Relaxed structures from a DFT study of As on Si's site next to Sn on Si's site in Si (Fd-3m)

They can include metastable forms, forms that only their symmetry keeps from distorting, and reference structures, such as a clean host or a free molecule. Many lattices were held, and may come from another functional. Learned potentials proposed many of the starting structures, and made any amorphous part.

A supercell with the defect (1 As, 214 Si and 1 Sn atoms, charge +1), relaxed in r2SCAN:
216
Lattice="16.3327 0 0 0 0 16.3327 0 -16.3327 0" pbc="T T T"
Si 11.567 -15.651 0.682
Si 0.682 -15.65 0.683
Si 6.125 -15.65 0.679
Si 3.406 -12.927 0.68
Si 8.846 -12.929 0.681
Si 14.289 -12.928 0.682
Si 0.681 -10.209 0.679
Si 6.125 -10.208 0.681
Si 11.568 -10.208 0.681
Si 3.405 -7.487 0.682
Si 8.846 -7.487 0.681
Si 14.288 -7.487 0.68
Si 0.68 -4.766 0.682
Si 6.126 -4.766 0.683
Si 11.566 -4.767 0.681
Si 3.405 -2.041 0.682
Si 8.847 -2.042 0.68
Si 14.288 -2.043 0.684
Si 4.767 -14.288 2.038
Si 10.208 -14.289 2.041
Si 15.652 -14.288 2.04
Si 2.045 -11.56 2.034
Si 7.487 -11.567 2.041
Si 12.929 -11.568 2.041
Si 15.651 -8.854 2.034
Si 4.766 -8.846 2.041
Si 10.207 -8.847 2.041
Si 2.043 -6.126 2.04
Si 7.486 -6.126 2.042
Si 12.927 -6.128 2.039
Si 4.766 -3.403 2.04
Si 10.2 -3.405 2.035
Si 15.651 -3.405 2.039
Si 2.045 -0.678 2.039
Si 7.493 -0.677 2.034
Si 12.927 -0.679 2.04
Si 14.29 -15.651 3.399
Si 3.406 -15.649 3.396
Si 8.848 -15.65 3.402
Si 0.68 -12.913 3.386
Si 6.126 -12.929 3.401
Si 11.568 -12.929 3.402
Si 3.405 -10.206 3.401
Si 8.846 -10.208 3.402
Si 14.288 -10.209 3.402
Si 0.682 -7.5 3.388
Si 6.124 -7.486 3.403
Si 11.567 -7.487 3.402
Si 3.403 -4.764 3.403
Si 8.845 -4.766 3.402
Si 14.288 -4.767 3.397
Si 0.682 -2.043 3.395
Si 6.139 -2.043 3.388
Si 11.553 -2.041 3.387
Si 2.048 -14.261 4.734
Si 15.649 -6.149 4.739
Si 12.902 -3.407 4.735
Si 4.789 -0.676 4.739
Si 7.489 -14.288 4.76
Si 12.931 -14.291 4.761
Si 4.768 -11.564 4.759
Si 10.208 -11.568 4.761
Si 15.654 -11.567 4.762
Si 2.043 -8.847 4.761
Si 7.486 -8.846 4.761
Si 12.928 -8.849 4.761
Si 4.764 -6.124 4.764
Si 10.205 -6.128 4.76
Si 2.039 -3.4 4.759
Si 7.487 -3.403 4.761
Si 10.207 -0.681 4.762
Si 15.654 -0.682 4.752
Si 0.682 -15.615 6.078
Si 6.131 -15.649 6.121
Si 11.567 -15.646 6.124
Si 3.407 -12.923 6.12
Si 8.847 -12.927 6.122
Si 14.285 -12.928 6.124
Si 0.68 -10.206 6.122
Si 6.126 -10.206 6.123
Si 11.566 -10.208 6.122
Si 3.403 -7.486 6.125
Si 8.845 -7.487 6.123
Si 14.288 -7.491 6.122
Si 0.68 -4.798 6.09
Si 6.125 -4.764 6.124
Si 11.563 -4.768 6.121
Si 3.437 -2.042 6.09
Si 8.845 -2.042 6.123
Si 14.255 -2.042 6.079
Si 15.526 -3.515 7.374
Si 2.157 -0.55 7.37
Si 4.793 -14.261 7.479
Si 10.204 -14.289 7.485
Si 15.67 -14.279 7.479
Si 2.048 -11.562 7.48
Si 7.494 -11.56 7.482
Si 12.929 -11.564 7.485
Si 10.2 -8.853 7.483
Si 4.766 -8.847 7.484
Si 15.651 -8.848 7.483
Si 12.902 -6.152 7.481
Si 2.04 -6.128 7.488
Si 7.487 -6.126 7.484
Si 4.769 -3.4 7.488
Si 10.202 -3.407 7.481
Si 7.488 -0.679 7.483
Si 12.919 -0.696 7.48
Si 3.449 -15.616 8.846
Si 8.844 -15.65 8.846
Si 14.229 -15.588 8.816
Si 0.681 -12.913 8.846
Si 6.142 -12.913 8.848
Si 11.555 -12.916 8.841
Si 3.405 -10.206 8.847
Si 8.848 -10.209 8.847
Si 14.289 -10.205 8.846
Si 0.682 -7.493 8.846
Si 6.139 -7.5 8.846
Si 11.553 -7.502 8.848
Si 3.437 -4.798 8.847
Si 8.845 -4.766 8.847
Si 14.256 -4.809 8.848
Sn 0.743 -2.099 8.785
Si 6.132 -2.043 8.846
Si 11.553 -2.042 8.847
Si 2.048 -14.279 10.19
Si 7.488 -14.288 10.208
Si 12.901 -14.262 10.224
Si 4.765 -11.567 10.206
Si 10.203 -11.564 10.211
Si 15.651 -11.559 10.209
Si 7.493 -8.854 10.21
Si 2.045 -8.848 10.209
Si 12.927 -8.848 10.208
Si 4.788 -6.149 10.211
Si 10.207 -6.126 10.207
Si 15.654 -6.136 10.206
Si 7.488 -3.405 10.209
Si 12.918 -3.409 10.192
Si 4.775 -0.682 10.206
Si 10.199 -0.679 10.209
Si 2.154 -3.516 10.334
As 15.564 -0.596 10.296
Si 6.128 -15.651 11.57
Si 11.554 -15.65 11.571
Si 0.711 -15.588 11.631
Si 3.404 -12.928 11.575
Si 8.845 -12.928 11.571
Si 14.289 -12.915 11.571
Si 0.682 -10.205 11.572
Si 6.125 -10.209 11.572
Si 11.567 -10.207 11.571
Si 3.406 -7.492 11.572
Si 8.848 -7.487 11.572
Si 14.289 -7.49 11.571
Si 0.68 -4.809 11.604
Si 6.13 -4.768 11.572
Si 11.566 -4.766 11.576
Si 14.225 -2.075 11.635
Si 3.448 -2.043 11.605
Si 8.843 -2.043 11.572
Si 4.766 -14.291 12.929
Si 10.203 -14.285 12.935
Si 2.043 -11.564 12.931
Si 7.486 -11.568 12.931
Si 12.925 -11.563 12.935
Si 4.767 -8.849 12.932
Si 10.208 -8.847 12.932
Si 15.652 -8.848 12.933
Si 7.488 -6.128 12.933
Si 12.93 -6.127 12.93
Si 10.203 -3.403 12.932
Si 15.668 -3.409 12.942
Si 2.047 -0.696 12.941
Si 7.487 -0.679 12.933
Si 15.636 -14.262 12.959
Si 2.047 -6.152 12.958
Si 4.792 -3.407 12.958
Si 12.9 -0.664 12.96
Si 8.845 -15.651 14.293
Si 14.289 -15.651 14.306
Si 3.404 -15.647 14.293
Si 0.686 -12.916 14.305
Si 6.126 -12.929 14.292
Si 11.567 -12.928 14.293
Si 3.405 -10.208 14.294
Si 8.846 -10.208 14.292
Si 14.289 -10.207 14.293
Si 0.679 -7.502 14.307
Si 6.126 -7.487 14.293
Si 11.567 -7.487 14.293
Si 3.406 -4.768 14.297
Si 8.846 -4.767 14.294
Si 14.284 -4.766 14.295
Si 0.68 -2.042 14.307
Si 6.141 -2.041 14.307
Si 11.554 -2.048 14.306
Si 2.043 -14.289 15.656
Si 7.486 -14.289 15.652
Si 12.925 -14.285 15.657
Si 4.766 -11.568 15.652
Si 10.207 -11.567 15.653
Si 15.649 -11.564 15.657
Si 2.045 -8.853 15.66
Si 7.486 -8.847 15.653
Si 12.929 -8.847 15.652
Si 4.767 -6.128 15.655
Si 10.208 -6.127 15.652
Si 15.653 -6.126 15.653
Si 2.047 -3.407 15.658
Si 7.493 -3.405 15.66
Si 12.928 -3.403 15.657
Si 4.765 -0.681 15.653
Si 10.203 -0.677 15.657
Si 15.651 -0.679 15.661
